Relaxed crystal structures

Bi2Nb3Te5 (I-43m), relaxed in r2SCAN+rVV10:
{"group": "I-43m", "cell": {"a": 9.959}, "sites": [["Nb", "12e", 0.3461, 0, 0], ["Te", "12d", 0.25, 0.5, 0], ["Bi", "8c", 0.1719, 0.1719, 0.1719], ["Te", "8c", 0.8435, 0.8435, 0.8435]]}

BiThTe2 (C2/m), relaxed in r2SCAN+rVV10:
{"group": "C2/m", "cell": {"a": 20.612, "b": 4.508, "c": 6.185, "beta": 89.94}, "sites": [["Th", "4i", 0.6696, 0, 0.2469], ["Bi", "4i", 0.0731, 0, -0.0126], ["Te", "4i", 0.0887, 0, 0.4714], ["Te", "4i", 0.2805, 0, 0.247]]}

BiThTe2 (P-3m1), relaxed in r2SCAN+rVV10:
{"group": "P-3m1", "cell": {"a": 4.459, "c": 18.192}, "sites": [["Bi", "2d", "1/3", "2/3", 0.0449], ["Te", "2c", 0, 0, 0.2107], ["Th", "2d", "2/3", "1/3", 0.3102], ["Te", "2d", "1/3", "2/3", 0.4079]]}

BiThTe2 (P-3m1), relaxed in r2SCAN+rVV10:
{"group": "P-3m1", "cell": {"a": 4.5, "c": 17.838}, "sites": [["Bi", "2d", "1/3", "2/3", 0.0452], ["Te", "2c", 0, 0, 0.2086], ["Th", "2d", "1/3", "2/3", 0.3076], ["Te", "2d", "2/3", "1/3", 0.4059]]}

Bi2Ta3Te5 (I-43m), relaxed in r2SCAN+rVV10:
{"group": "I-43m", "cell": {"a": 9.938}, "sites": [["Ta", "12e", 0.346, 0, 0], ["Te", "12d", 0.25, 0.5, 0], ["Bi", "8c", 0.1704, 0.1704, 0.1704], ["Te", "8c", 0.8415, 0.8415, 0.8415]]}
